Relaxed surfaces of BaSnHgTe4 (Fdd2)

Miller indices refer to the conventional cell with roughly a = 24.3 Å, b = 24.2 Å, c = 14.5 Å. A slab's termination, or an adsorbate's site, needn't be the most stable one. Unless it was free, the lattice is the bulk crystal's, which may come from another functional.

A (131) slab (16 Ba, 16 Hg, 16 Sn and 64 Te atoms), relaxed in r2SCAN+rVV10 with the first 45 atoms held:
112
Lattice="14.1604 0 0 -3.1174 22.1815 0 0 0 28.6159" pbc="T T F"
Hg 2.883 4.09 11.929
Ba 9.168 9.794 12.073
Ba 0.578 20.889 12.089
Sn 8.482 1.313 12.311
Te 7.108 3.718 12.34
Sn -0.188 12.419 12.301
Te -1.487 14.868 12.329
Te 0.068 3.831 12.441
Te 5.594 14.929 12.423
Te 5.731 10.363 12.737
Te -2.867 21.531 12.708
Te 11.012 6.889 12.933
Te 12.603 10.11 12.883
Te 2.411 17.961 12.946
Te 4.043 21.161 12.908
Te 9.286 17.643 13.15
Te 3.762 6.555 13.189
Te 10.897 1.913 13.533
Hg 9.657 4.53 13.465
Te 2.23 12.936 13.55
Hg 1.07 15.595 13.481
Te 3.779 1.946 13.675
Te 9.311 13.022 13.682
Ba 0.296 7.189 13.774
Ba 5.846 18.238 13.783
Sn 1.028 1.715 13.976
Hg 9.939 20.077 14.64
Sn 6.892 13.948 14.668
Hg 4.729 9.961 15.301
Ba 5.564 4.555 15.494
Ba 11.035 15.639 15.48
Te 8.968 9.59 15.709
Hg 11.809 10.202 15.674
Te 0.35 20.723 15.699
Hg 3.165 21.296 15.673
Te 1.888 9.678 15.844
Te 7.39 20.768 15.843
Te 2.129 5.205 16.09
Te 7.599 16.222 16.116
Te 9.004 4.888 16.297
Te 0.299 16.011 16.275
Te 7.317 1.6 16.371
Te -1.35 12.704 16.362
Te 0.017 1.368 16.498
Te 5.523 12.468 16.533
Sn 4.128 1.633 8.16
Ba 7.579 4.2 9.037
Te 10.801 8.766 8.979
Hg 6.343 10.179 9.049
Ba -1.242 15.087 8.992
Te 2.069 19.953 8.969
Te 3.796 9.166 9.069
Te 9.142 20.089 9.119
Te 10.988 4.155 9.212
Te 8.307 11.942 9.247
Te 9.428 15.625 9.233
Hg -2.314 20.716 9.243
Te 4.117 4.137 9.335
Te 2.213 15.281 9.262
Te 9.035 0.958 9.56
Te 0.443 12.013 9.579
Hg 4.752 20.646 9.622
Te 1.923 0.967 9.702
Hg -0.738 9.513 9.667
Te 5.828 18.122 10.097
Te 0.4 6.989 10.18
Te 7.509 7.393 10.189
Sn 3.085 17.67 10.232
Sn 11.813 6.529 10.251
Te -1.22 18.295 10.26
Ba 12.532 1.336 10.503
Ba 3.892 12.484 10.554
Sn 10.148 17.923 10.565
Hg 8.102 14.063 11.211
Sn 5.071 8.044 11.301
Te 12.745 7.749 16.752
Te 4.055 18.809 16.785
Sn 10.005 7.361 16.995
Te 5.64 7.819 16.971
Sn 1.294 18.464 17.007
Te 11.164 18.962 17.009
Ba 10.855 1.973 17.291
Ba 2.024 12.931 17.302
Sn 2.87 7.565 17.407
Hg 0.646 3.802 18.122
Sn 8.838 20.014 18.129
Ba -1.173 21.691 18.708
Ba 7.42 10.408 18.758
Hg 6.813 16.088 18.8
Sn 6.503 1.806 19.033
Sn 12.066 12.911 19.072
Te 10.804 15.384 19.09
Te 3.806 15.62 19.062
Te 4.892 4.095 19.236
Te 12.409 4.568 19.272
Hg -0.642 16.044 19.5
Te 12.692 0.026 19.582
Hg 9.312 4.697 19.638
Te 9.333 7.414 19.729
Te 3.853 10.827 19.724
Sn 5.048 13.264 19.741
Te 0.552 18.542 19.708
Te 10.816 10.637 19.908
Te 2.166 21.742 19.927
Te 2.544 2.927 20.022
Te 2.299 7.738 20.033
Ba 12.965 7.821 20.103
Te 7.593 18.451 20.071
Ba 4.137 18.932 20.143
Te 0.31 13.519 20.324
Te 7.659 13.75 20.276
Te 8.905 2.148 20.373

A (010) slab (8 Ba, 8 Hg, 8 Sn and 32 Te atoms), relaxed in r2SCAN+rVV10 with the first 36 atoms held:
56
Lattice="14.1604 0 0 -6.7984 12.4217 0 0 0 32.1155" pbc="T T F"
Te 12.403 2.933 12.179
Te -5.031 9.463 12.198
Ba 8.963 3.089 13.033
Ba 3.695 6.235 13.049
Ba 7.354 12.408 13.049
Ba -1.594 9.346 13.064
Te 10.716 0.13 13.9
Te 7.161 6.019 13.885
Te 0.251 6.439 13.918
Te -3.382 12.288 13.919
Sn 8.482 8.303 14.649
Hg -1.104 4.169 14.751
Sn 4.427 1.526 15.849
Hg 2.883 10.843 15.836
Te 7.178 1.884 15.977
Te 3.468 4.137 15.991
Te -3.263 8.144 16.001
Te 7.108 10.308 15.979
Te 0.136 1.933 16.114
Te 10.507 4.097 16.137
Te 3.779 8.095 16.138
Te 0.068 10.348 16.125
Hg 6.282 4.632 16.28
Sn 1.028 7.737 16.266
Hg -4.503 10.38 17.364
Sn 11.881 2.092 17.467
Te 3.65 0.228 18.198
Te 0.017 6.077 18.196
Te 7.317 6.341 18.216
Te 3.762 12.23 18.231
Ba 7.094 0.024 19.067
Ba 1.806 3.135 19.051
Ba 10.753 6.197 19.067
Ba 5.564 9.3 19.082
Te -1.631 3.252 19.917
Te 9.004 9.143 19.937
Te -1.756 3.48 7.828
Hg 11.709 1.277 9.181
Te 5.598 11.178 10.043
Te 8.715 1.137 10.069
Sn -0.83 4.604 10.143
Te -1.781 7.217 10.091
Te 1.968 4.935 10.15
Hg 0.939 7.514 10.543
Sn 3.242 11.601 11.39
Te 1.996 9.307 12.335
Te 5.395 3.096 19.78
Sn 6.641 5.39 20.726
Hg 4.338 1.303 21.572
Te 1.618 1.007 22.025
Te 5.316 7.348 22.047
Sn -4.229 10.815 21.972
Te -1.431 11.146 21.965
Te 8.997 4.967 22.072
Hg 8.31 7.488 22.934
Te -5.155 9.691 24.288

A (131) slab (16 Ba, 16 Hg, 16 Sn and 64 Te atoms), relaxed in r2SCAN+rVV10 with the first 47 atoms held:
112
Lattice="14.1604 0 0 -3.1174 22.1815 0 0 0 28.6463" pbc="T T F"
Te 12.392 4.495 11.762
Te 3.749 15.578 11.78
Te 3.932 11.097 12.047
Te 9.412 22.11 12.076
Te 10.842 10.727 12.247
Te 2.124 21.857 12.222
Te 9.209 7.527 12.285
Te 0.532 18.637 12.272
Te 1.924 7.208 12.489
Te 7.443 18.302 12.528
Hg 7.868 5.161 12.82
Hg -0.822 16.278 12.804
Te 9.029 2.502 12.889
Te 0.418 13.66 12.872
Te 1.949 2.588 13.021
Te 7.46 13.693 13.013
Ba 12.644 7.804 13.122
Ba 3.977 18.937 13.113
Sn 4.709 13.462 13.315
Sn -0.47 3.513 14.007
Hg 2.577 9.643 13.979
Hg 8.41 21.708 14.64
Ba 3.673 5.205 14.818
Ba 9.245 16.303 14.833
Te 7.149 10.288 15.038
Hg 9.963 10.861 15.011
Te -1.511 21.338 15.048
Hg 1.329 21.95 15.013
Te 0.028 10.334 15.182
Te 5.569 21.425 15.183
Te 5.81 16.952 15.429
Te 0.237 5.788 15.455
Te 7.097 5.577 15.614
Te -1.475 16.635 15.636
Te 5.449 2.27 15.701
Te 10.998 13.347 15.71
Te 3.698 13.115 15.837
Te 12.322 2.033 15.872
Te 10.859 8.389 16.248
Te 2.246 19.519 16.239
Sn 8.108 8.019 16.335
Te 3.817 8.504 16.337
Sn -0.505 19.097 16.343
Te 9.326 19.592 16.351
Ba 8.886 2.642 16.493
Ba 0.273 13.687 16.503
Sn 6.575 19.323 16.693
Te 8.831 9.462 8.345
Te 0.118 20.547 8.296
Ba 5.543 4.736 8.384
Te 1.719 9.676 8.431
Hg 4.382 10.47 8.51
Te 7.048 15.014 8.515
Ba 10.741 15.717 8.496
Te 8.971 4.841 8.571
Te 2.013 5.134 8.598
Te 0.065 15.902 8.66
Te 6.776 20.834 8.822
Te 7.026 1.605 8.891
Te -1.515 12.703 8.922
Hg 11.509 10.193 9.02
Hg 2.724 21.275 8.961
Te 12.614 7.662 9.439
Te 3.909 18.778 9.436
Te 5.527 7.984 9.484
Te 5.633 12.776 9.492
Sn 1.155 18.258 9.534
Sn 9.871 7.203 9.572
Te 13.744 1.036 9.685
Te 11.025 18.867 9.682
Ba 10.458 1.962 9.832
Ba 2.011 13.21 9.829
Sn 2.758 7.515 9.887
Sn 8.607 19.822 10.477
Hg 0.772 3.647 10.599
Hg 6.648 15.978 11.118
Ba 7.392 10.442 11.482
Ba -1.307 21.38 11.461
Sn 6.583 2.007 11.644
Te 5.285 4.459 11.742
Sn 12.155 13.063 11.679
Te 10.76 15.448 11.809
Sn 1.419 9.436 17.428
Hg 4.553 15.462 17.417
Ba 0.26 0.259 18.131
Hg -0.764 5.431 18.083
Ba 5.528 11.231 18.128
Sn 4.804 2.507 18.437
Sn 10.246 13.59 18.407
Te 8.951 16.065 18.434
Te 1.932 16.24 18.406
Te 3.437 4.912 18.462
Te 10.561 5.21 18.512
Hg 6.108 5.674 18.819
Hg 11.668 16.705 18.813
Te 11.087 1.111 19.025
Te 7.306 8.157 19.029
Te -1.358 19.231 19.026
Te 2.002 11.579 19.138
Te 3.539 0.264 19.333
Te 0.186 7.866 19.313
Te 8.926 11.367 19.256
Te 5.633 18.746 19.298
Te 7.234 3.145 19.589
Ba 10.883 8.492 19.572
Te -1.487 14.208 19.606
Ba 2.109 19.464 19.571
Hg 6.503 21.232 19.639
Te 0.056 3.342 19.78
Te 5.578 14.391 19.772
Sn 2.785 14.214 20.291
Sn 11.494 3.504 20.692

A (110) slab (16 Ba, 16 Hg, 16 Sn and 64 Te atoms), relaxed in r2SCAN+rVV10 with the first 68 atoms held:
112
Lattice="14.4394 0 0 0 17.1243 0 0 0 34.1336" pbc="T T F"
Te 9.203 2.647 12.129
Te 2.001 2.683 12.212
Te 5.549 5.664 12.216
Te 12.707 5.686 12.204
Te 1.644 11.212 12.158
Te 8.773 11.251 12.172
Te 1.948 7.011 13.322
Te 9.113 7.013 13.341
Te 5.163 1.468 13.408
Te 12.474 1.453 13.369
Te 12.813 9.986 13.367
Te 5.61 10.07 13.402
Te 1.939 15.473 13.448
Te 9.097 15.484 13.425
Sn 2.972 9.513 13.926
Hg 7.806 0.888 14.007
Hg 0.032 0.107 14.759
Sn 10.869 8.646 14.756
Ba 10.822 4.208 14.872
Ba 14.432 12.749 14.894
Ba 7.212 12.834 14.936
Ba 3.602 4.251 14.958
Hg 7.252 8.352 15.071
Sn 3.649 16.937 15.074
Hg 0.586 7.571 15.823
Sn 10.192 16.07 15.905
Te 12.382 6.991 16.422
Te 1.877 10.099 16.405
Te 9.158 10.11 16.382
Te 12.83 15.513 16.429
Te 1.893 1.446 16.489
Te 9.168 1.448 16.508
Te 5.254 7.005 16.462
Te 5.593 15.597 16.463
Te 5.487 2.772 17.626
Te 12.768 2.795 17.614
Te 9.22 5.776 17.618
Te 1.983 5.812 17.702
Te 5.558 11.233 17.715
Te 12.723 11.252 17.717
Te 1.553 14.332 17.658
Te 8.864 14.371 17.672
Sn 6.582 5.258 18.181
Hg 4.196 13.74 18.245
Hg 10.861 12.997 19.036
Sn 0.04 4.438 19.058
Ba 7.236 0 19.196
Ba 14.412 0 19.196
Ba 3.626 8.562 19.196
Ba 10.802 8.562 19.196
Sn 0.04 12.686 19.333
Hg 10.861 4.127 19.356
Hg 4.196 3.384 20.146
Sn 6.582 11.866 20.211
Te 1.553 2.793 20.734
Te 8.864 2.753 20.72
Te 5.558 5.892 20.676
Te 12.723 5.873 20.675
Te 1.983 11.313 20.69
Te 9.22 11.349 20.774
Te 12.768 14.33 20.778
Te 5.487 14.352 20.766
Te 5.593 1.527 21.928
Te 5.254 10.119 21.93
Te 1.893 15.678 21.903
Te 9.168 15.676 21.884
Te 12.83 1.612 21.963
Te 12.382 10.134 21.97
Te 12.333 15.368 7.867
Te 2.083 14.273 8.894
Te 8.743 5.733 9.002
Te 12.961 11.204 9.044
Te 9.438 14.19 9.019
Te 5.667 2.534 9.05
Te 12.75 2.656 9.116
Te 5.571 11.172 9.064
Sn 13.862 13.808 9.488
Hg 11.018 4.653 10.087
Sn 7.309 12.922 10.4
Hg 3.602 12.568 10.595
Hg 3.946 3.857 10.727
Sn 7.322 4.073 10.711
Ba 3.67 16.834 10.713
Ba 11.012 16.832 10.657
Ba 7.212 8.55 10.75
Hg 10.981 12.369 10.754
Ba 14.334 8.568 10.86
Sn 13.757 3.177 11.614
Te 5.467 14.255 12.113
Te 12.921 14.28 12.075
Te 2.001 7.104 22.021
Te 9.149 7.078 22.033
Sn 10.166 1.078 22.509
Ba 3.539 12.804 23.277
Ba 10.771 12.773 23.343
Sn 3.705 0.12 23.394
Hg 0.354 0.411 23.417
Ba 7.292 4.44 23.381
Hg 0.145 9.005 23.395
Ba 0.152 4.584 23.473
Hg 7.211 8.779 23.49
Sn 10.926 8.462 23.749
Hg 7.398 16.651 23.919
Sn 3.003 7.523 24.604
Te 9.067 1.597 24.975
Te 9.146 10.207 25.049
Te 2.134 1.708 25.051
Te 5.676 7.021 25.12
Te 2.157 10.133 25.082
Te 5.163 15.57 25.065
Te 13.031 7.216 25.158
Te 1.51 5.974 26.27

A (211) slab (24 Ba, 24 Hg, 24 Sn and 96 Te atoms), relaxed in r2SCAN+rVV10 with the first 64 atoms held:
168
Lattice="14.0347 0 0 -0.821 34.7399 0 0 0 28.8195" pbc="T T F"
Te 4.847 5.903 12.204
Te 8.344 20.162 12.242
Te 4.437 23.304 12.236
Te 1.79 2.769 12.276
Te 8.81 2.751 12.27
Te 11.896 5.845 12.27
Te 1.344 20.16 12.251
Te 11.486 23.238 12.293
Hg 0.549 5.347 12.787
Sn 2.49 14.017 12.822
Sn 9.508 13.992 12.797
Hg 0.138 22.713 12.782
Te 13.268 31.321 12.831
Sn 3.458 31.411 12.795
Sn 10.475 31.39 12.773
Te -0.295 13.906 12.884
Te 6.723 13.929 12.907
Te 6.25 31.352 12.863
Te 3.087 16.696 13.215
Te 2.676 34.049 13.225
Te 10.121 16.651 13.273
Te 9.705 34.014 13.255
Hg 6.922 4.587 13.488
Hg 6.511 21.999 13.53
Ba 10.304 8.652 13.739
Ba -0.401 17.349 13.728
Ba 7 0.031 13.804
Ba 14.02 0.017 13.754
Ba 3.289 8.702 13.754
Ba 6.615 17.36 13.78
Ba 9.919 26.045 13.78
Ba 2.902 26.097 13.792
Sn 10.478 4.158 13.977
Sn 10.067 21.503 13.951
Te -0.205 9.188 14.505
Te 6.8 9.219 14.471
Te -0.61 26.541 14.498
Te 6.39 26.599 14.454
Te 10.21 12.079 14.639
Te 9.82 29.477 14.622
Te 3.192 12.143 14.705
Hg -0.122 29.394 14.716
Te 2.802 29.531 14.677
Sn 2.779 3.302 14.815
Hg 6.091 11.984 14.793
Hg 13.108 11.988 14.797
Sn 2.369 20.651 14.794
Hg 6.895 29.436 14.759
Te 5.024 20.154 15.25
Te 12.08 20.151 15.242
Te 5.434 2.838 15.305
Te 12.49 2.845 15.308
Te 1.754 5.836 15.347
Te 8.755 5.846 15.345
Te 1.379 23.181 15.368
Te 8.4 23.187 15.387
Te 1.133 18.86 16.546
Te 1.544 1.52 16.578
Te 8.593 1.454 16.635
Te 5.096 15.707 16.612
Te 12.11 15.726 16.618
Te 8.182 18.801 16.612
Te 4.63 33.119 16.584
Te 11.665 33.117 16.593
Te 12.048 7.191 7.735
Te 11.793 24.401 7.744
Te 0.732 27.665 7.688
Te 5.141 7.156 7.844
Te 1.12 10.335 7.76
Sn 6.614 1.097 7.866
Sn 6.871 18.477 7.877
Te 4.794 24.539 7.872
Te 3.674 0.854 8.1
Te 9.809 18.258 8.139
Te 2.973 18.221 8.333
Te 10.518 0.836 8.379
Hg 3.477 9.239 8.611
Hg 3.101 26.619 8.584
Te -0.47 21.093 8.79
Te 6.95 3.695 8.927
Te 13.904 3.658 8.885
Sn 13.113 1.146 9.022
Te 6.522 21.057 8.974
Sn 0.472 18.654 9.279
Ba 3.597 4.123 9.418
Ba 10.321 4.286 9.444
Sn -0.167 8.49 9.404
Ba 9.906 21.527 9.444
Ba 3.15 21.672 9.425
Sn -0.555 25.886 9.406
Ba 13.644 13.038 9.606
Hg 10.059 25.493 9.559
Ba 13.285 30.315 9.577
Ba 6.169 30.722 9.619
Hg 10.452 8.352 9.652
Ba 6.627 13.318 9.657
Te 10.082 13.531 10.141
Te 3.1 13.627 10.14
Te 9.725 31.016 10.111
Te 6.671 16.707 10.231
Te 2.725 30.771 10.223
Te 13.209 16.536 10.258
Te -0.578 33.816 10.255
Te 6.021 34.103 10.252
Sn 6.011 7.669 10.405
Hg 3.88 16.61 10.452
Sn 5.625 25.098 10.451
Hg 8.804 33.904 10.52
Hg 10.001 17.269 10.606
Hg 2.491 34.657 10.567
Te 1.796 7.093 10.752
Te 1.398 24.576 10.844
Te 4.619 27.683 10.82
Te 5.073 10.25 10.865
Te 11.72 27.488 10.873
Te 12.247 10.123 11.002
Te 8.594 7.01 11.105
Te 8.196 24.372 11.157
Hg 11.292 1.01 17.144
Sn 0.494 9.509 17.186
Sn 7.496 9.5 17.163
Te 10.296 9.487 17.227
Hg 10.88 18.407 17.169
Sn 5.841 26.835 17.183
Sn 12.899 26.85 17.218
Te 3.288 9.605 17.281
Te 10.103 26.82 17.291
Te 3.048 26.913 17.324
Te -0.192 12.202 17.582
Te 6.791 12.174 17.592
Te 6.429 29.53 17.622
Te -0.55 29.558 17.601
Ba 10.381 12.942 17.965
Ba 3.221 13.131 18.018
Ba 10.027 30.284 17.954
Ba 2.897 30.443 18.004
Hg 3.478 0.228 18.134
Ba -0.062 4.39 18.144
Hg 3.077 17.632 18.133
Ba 13.516 21.712 18.129
Ba 6.973 4.296 18.154
Ba 6.528 21.627 18.156
Sn 6.803 17.128 18.305
Sn 6.372 34.506 18.289
Hg 10.968 7.083 18.443
Hg 3.989 7.152 18.393
Hg 9.585 24.375 18.46
Hg 2.445 24.454 18.471
Te 3.442 4.587 18.768
Te 3.026 21.895 18.859
Te 6.713 25.061 19.027
Te 10.471 4.56 19.061
Te 6.751 7.739 19.083
Te 13.727 7.81 19.133
Sn 12.941 16.363 19.173
Te 10.038 21.881 19.2
Te -0.343 25.136 19.156
Sn 12.523 33.757 19.151
Te 8.022 32.48 19.623
Te 12.432 1.578 19.663
Te 8.451 15.148 19.7
Te 12.019 18.913 19.684
Te 1.108 33.056 19.728
Te 5.503 1.338 19.773
Te 1.527 15.75 19.797
Te 5.097 18.676 19.804
Te 10.996 15.022 20.842
Te 10.55 32.403 20.8

A (111) slab (8 Ba, 8 Hg, 8 Sn and 32 Te atoms), relaxed in r2SCAN+rVV10 with the first 17 atoms held:
56
Lattice="14.0347 0 0 -3.7139 13.6647 0 0 0 27.3378" pbc="T T F"
Te 5.434 3.179 11.733
Te 12.49 3.186 11.734
Te 1.544 2.334 13.359
Te 8.593 2.289 13.434
Te 6.927 8.945 13.659
Te -0.091 9.014 13.694
Hg 4.002 8.949 13.803
Hg 11.02 8.896 13.775
Ba 0.009 5.477 13.947
Ba 7.026 5.423 13.952
Hg 11.28 1.947 14.065
Te 3.497 6.163 14.415
Te 1.737 13.022 14.363
Te 8.772 13.022 14.373
Te 10.532 6.122 14.475
Hg 3.618 1.508 15.001
Sn 7.174 1.171 15.558
Te 12.015 5.139 7.636
Te 10.235 11.786 7.82
Te 9.158 2.141 8.471
Ba 10.719 8.454 8.521
Hg -1.304 11.484 8.712
Te 1.84 2.266 8.834
Hg 0.32 4.742 9.015
Te 0.059 8.939 8.96
Te 7.383 7.687 9.462
Hg 7.069 3.149 9.695
Sn 10.669 4.1 9.803
Te 6.866 12.505 10.482
Te 1.872 6.131 10.823
Te 0.011 12.847 10.817
Ba 10.301 13.634 10.88
Sn 2.702 3.511 11.114
Te 9.143 6.221 11.073
Te 3.491 9.974 11.287
Sn 7.681 10.034 11.259
Sn 0.741 10.178 11.326
Ba 3.55 13.397 11.387
Te 10.464 10.19 11.461
Te 12.762 3.118 16.302
Te 5.509 3.228 16.289
Te 3.52 9.892 16.467
Te 10.569 9.906 16.54
Ba 0.103 10.864 16.55
Ba 7 10.892 16.59
Sn 13.587 0.422 16.709
Sn 9.577 7.338 16.807
Te 6.881 7.334 17.035
Te 0.545 7.404 16.952
Sn 3.537 7.059 17.141
Te 2.231 0.31 17.238
Te 8.785 0.039 17.391
Hg -1.354 6.189 18.268
Ba 10.604 2.403 18.733
Te 8.634 13.144 18.962
Te 10.205 5.935 19.207

A (311) slab (16 Ba, 16 Hg, 16 Sn and 64 Te atoms), relaxed in r2SCAN+rVV10 with the first 52 atoms held:
112
Lattice="14.0347 0 0 2.8929 22.2119 0 0 0 30.9256" pbc="T T F"
Ba 6.615 17.023 12.228
Ba 13.634 17.022 12.174
Hg 11.28 0.256 12.295
Hg 6.511 21.622 12.89
Sn 10.067 21.053 13.205
Ba 7.026 3.329 13.926
Ba 14.044 3.377 13.948
Sn 16.403 20.052 13.865
Te 10.375 8.688 14.026
Sn 7.582 8.767 13.983
Sn 14.6 8.784 14.008
Te 3.357 8.712 14.063
Te 5.024 19.476 14.215
Te 12.08 19.474 14.207
Te 3.497 3.741 14.694
Te 10.532 3.675 14.726
Te 5.096 14.849 14.681
Te 12.11 14.866 14.691
Te 5.507 0.212 14.942
Te 12.521 0.21 14.923
Te 13.818 11.287 14.945
Te 6.812 11.247 14.968
Te 15.168 17.953 15.234
Te 8.182 17.883 15.286
Te 6.927 6.53 15.421
Hg 11.02 6.43 15.498
Hg 4.002 6.463 15.548
Te 13.944 6.573 15.486
Ba 10.306 11.878 15.602
Ba 3.286 11.881 15.654
Hg 10.87 17.294 15.696
Hg 3.208 16.412 16.235
Sn 6.764 15.896 16.631
Sn 13.1 14.892 17.286
Ba 6.59 20.349 17.276
Ba 13.61 20.395 17.3
Sn 2.901 3.558 17.396
Sn 9.918 3.578 17.426
Te 7.133 3.457 17.464
Te 14.151 3.475 17.491
Te 8.776 14.348 17.679
Te 15.755 14.341 17.675
Te 1.737 9.718 18.058
Te 8.772 9.714 18.067
Te 10.115 20.725 18.132
Te 3.086 20.763 18.104
Te 10.515 6.128 18.334
Te 5.041 17.283 18.303
Te 12.075 17.273 18.303
Te 3.515 6.073 18.382
Te 4.879 12.724 18.709
Te 11.865 12.8 18.666
Te 1.591 2.969 7.984
Te 11.399 5.802 8.285
Hg 13.728 4.742 9.194
Ba 13.611 0.558 9.316
Sn 9.629 3.796 9.587
Sn 2.708 3.089 10.54
Te 6.767 13.876 10.54
Te 13.789 13.831 10.562
Te 5.39 3.187 10.703
Ba 10.358 8.038 10.668
Te 12.014 2.822 11.098
Sn 2.364 14.003 11.23
Sn 9.398 13.99 11.156
Te 15.425 20.034 11.239
Te 6.901 9.118 11.285
Te 3.087 16.558 11.283
Te 8.289 20.047 11.318
Te 1.486 5.469 11.373
Te 13.815 8.891 11.353
Te 10.117 16.53 11.389
Te 8.424 5.474 11.579
Te 8.575 0.781 11.834
Ba 4.884 6.36 11.852
Te 1.544 0.966 11.977
Te 3.24 11.6 12.029
Te 10.291 11.593 11.996
Hg 13.253 11.585 12.163
Hg 6.126 11.744 12.247
Te 10.675 1.316 18.749
Te 3.578 1.336 18.847
Ba 6.983 6.821 18.977
Hg 6.418 1.226 19.066
Hg 13.632 1.276 19.099
Ba 14.018 6.657 19.119
Hg 7.521 12.093 19.196
Hg 13.958 11.243 19.765
Sn 3.553 10.586 20.015
Te 6.335 16.018 20.494
Sn 9.767 9.713 20.682
Ba 10.343 15.241 20.686
Ba 2.866 14.973 20.846
Sn 3.809 20.512 20.784
Sn 10.884 20.573 20.79
Te 13.659 20.494 20.911
Te 6.572 20.817 20.887
Te 5.298 8.888 21.106
Te 12.411 9.169 21.105
Hg 7.55 18.323 21.34
Hg 14.294 17.894 21.56
Te 12.778 4.439 21.678
Te 8.81 12.101 21.705
Te 13.622 15.33 21.683
Te 0.187 0.786 21.792
Te 7.298 0.843 21.771
Hg 10.789 6.157 21.835
Te 1.819 11.819 21.789
Ba 10.848 1.633 22.066
Te 8.551 7.633 22.11
Te 3.058 18.295 22.185
Te 10.114 18.405 22.346

A (331) slab (16 Ba, 16 Hg, 16 Sn and 64 Te atoms), relaxed in r2SCAN+rVV10 with the first 51 atoms held:
112
Lattice="17.1243 0 0 -8.4587 23.2899 0 0 0 28.0256" pbc="T T F"
Te 10.134 2.933 11.818
Te 5.913 14.487 11.836
Te -2.683 14.135 11.916
Te 1.612 2.514 11.977
Te -1.468 10.755 11.967
Te -5.666 22.411 11.996
Te 7.054 10.341 12.138
Te 2.854 21.995 12.113
Hg -0.888 8.076 12.382
Hg -5.074 19.737 12.421
Ba 12.916 4.954 12.686
Ba 8.666 16.56 12.655
Sn 8.478 4.952 12.811
Te 11.46 10.834 13.217
Te 7.219 22.525 13.208
Hg 9.553 0.694 13.347
Te 2.793 10.914 13.296
Te -1.433 22.57 13.28
Te 1.64 7.09 13.397
Sn 3.407 17.542 13.358
Te -2.567 18.665 13.414
Te 10.112 7.106 13.481
Te 5.893 18.764 13.472
Hg 4.538 13.13 13.838
Ba 4.376 1.588 13.992
Ba 0.103 13.244 13.965
Hg -0.107 1.601 14.132
Hg -4.332 13.248 14.136
Te 5.873 7.852 14.443
Te 1.66 19.409 14.469
Te -2.647 7.468 14.642
Te -6.931 19.093 14.592
Te 15.671 3.97 14.691
Te 11.419 15.607 14.67
Te 7.138 3.656 14.818
Te 2.89 15.295 14.852
Sn 13.104 9.774 15.189
Sn 8.853 21.411 15.17
Ba 8.666 9.887 15.292
Ba 4.415 21.498 15.26
Sn 4.227 9.875 15.445
Te 11.438 4.182 15.86
Te 7.218 15.752 15.865
Te 2.774 4.149 15.969
Hg 5.281 5.61 15.961
Te -2.586 12.002 16.047
Te -1.444 15.807 15.978
Sn -0.848 22.464 15.988
Te 1.651 0.31 16.053
Te 10.114 0.347 16.173
Te 5.871 11.997 16.159
Te -2.788 9.814 7.336
Sn 12.043 8.072 7.731
Te 2.835 0.704 7.946
Te 11.216 1.099 7.995
Te -1.526 12.247 7.969
Ba 8.595 3.398 8.911
Hg 12.468 3.402 9.013
Te 10.054 9.624 8.956
Te 5.842 21.309 9.006
Te 1.684 9.118 9.053
Te -2.386 20.883 9.107
Hg 3.467 3.063 9.319
Te 2.678 5.671 9.261
Te -1.538 17.311 9.299
Te 11.345 5.824 9.489
Sn 0.295 11.243 9.854
Sn -3.882 22.957 9.868
Ba 12.809 11.556 10.012
Hg 0.016 15.279 10.046
Sn 12.713 0.027 10.099
Ba 0.029 0.057 10.093
Te 5.863 2.066 10.645
Te -1.514 5.924 10.569
Te 10.113 13.965 10.631
Te -5.73 17.662 10.551
Te 7.055 6.01 10.659
Te 1.837 13.457 10.703
Te 2.873 17.591 10.652
Te 14.366 2.189 10.769
Hg 4.884 19.61 10.935
Hg 9.05 8.249 11.119
Sn 7.852 12.73 11.217
Ba 4.138 8.226 11.282
Ba 0.006 19.875 11.346
Sn 0.999 5.191 11.44
Sn -3.273 16.818 11.45
Ba -4.083 18.048 16.585
Hg 0.316 18.08 16.606
Sn 13.937 3.113 16.731
Ba 0.166 6.461 16.684
Sn 9.749 14.863 16.797
Te 5.966 1.061 17.167
Hg 12.797 6.479 17.227
Te 1.561 12.79 17.235
Hg 8.37 18.136 17.193
Te 11.456 8.899 17.313
Te 7.221 20.6 17.301
Te 14.135 0.554 17.452
Te 2.931 8.665 17.519
Te -1.362 20.202 17.494
Ba 8.762 2.953 17.646
Te 10.115 12.277 17.555
Ba 4.372 14.769 17.781
Hg 0.61 10.312 17.993
Sn -0.182 14.769 18.247
Te 14.579 4.993 18.689
Te -1.533 8.921 18.696
Te 10.345 16.805 18.688
Te 1.65 16.802 18.804
Ba -3.788 11.481 19.106
Te -1.862 14.088 20.206

A (100) slab (8 Ba, 8 Hg, 8 Sn and 32 Te atoms), relaxed in r2SCAN+rVV10 with the first 12 atoms held:
56
Lattice="14.0347 0 0 -6.6068 12.3824 0 0 0 28.0267" pbc="T T F"
Te 10.514 0.11 13.117
Te 3.508 0.156 13.114
Te 7.211 6.282 13.122
Te 0.211 6.355 13.132
Ba 3.723 6.177 13.946
Ba 14.018 0.001 14.036
Ba -3.295 6.205 13.991
Ba 0.396 12.358 13.991
Te -1.566 3.129 14.86
Te 5.468 3.137 14.865
Te -4.814 9.369 14.85
Te 2.2 9.36 14.867
Te 6.933 7.621 8.218
Ba 3.69 6.316 8.365
Ba 7.391 11.448 8.522
Te 0.254 6.223 8.74
Te 10.672 0.11 8.795
Te -3.255 12.378 8.785
Te 7.045 1.623 10.658
Te -3.202 7.891 10.791
Te 0.208 10.543 10.819
Sn 4.273 1.571 10.856
Te 0.1 1.749 10.909
Te 10.588 4.32 10.914
Sn 6.454 7.845 10.898
Sn -0.427 7.869 10.877
Hg 3.002 10.884 10.916
Sn 11.355 1.692 10.981
Te 3.695 4.256 10.993
Hg 0.721 4.472 10.988
Te 3.694 8.122 11.142
Hg -3.504 10.575 11.116
Te 7.439 10.283 11.537
Hg 7.853 4.013 11.66
Te 8.999 5.132 16.764
Hg 7.18 8.99 16.844
Te 8.641 0.919 16.936
Hg 4.084 1.73 16.898
Te -1.594 7.153 16.923
Te -1.296 11.384 16.863
Sn 0.183 3.363 17.038
Sn 3.275 10.781 17.001
Hg 10.727 2.737 17.089
Sn 6.336 4.567 17.078
Te 2.225 5.204 17.106
Hg 1.171 7.818 17.088
Sn -3.204 9.422 17.073
Te 1.492 0.929 17.227
Te 5.202 7.076 17.176
Te 5.902 11.502 17.209
Te 5.499 3.08 19.229
Te -1.55 3.248 19.246
Te 2.225 9.458 19.216
Te -4.817 9.297 19.264
Ba 10.574 6.134 19.47
Ba 0.281 12.315 19.566
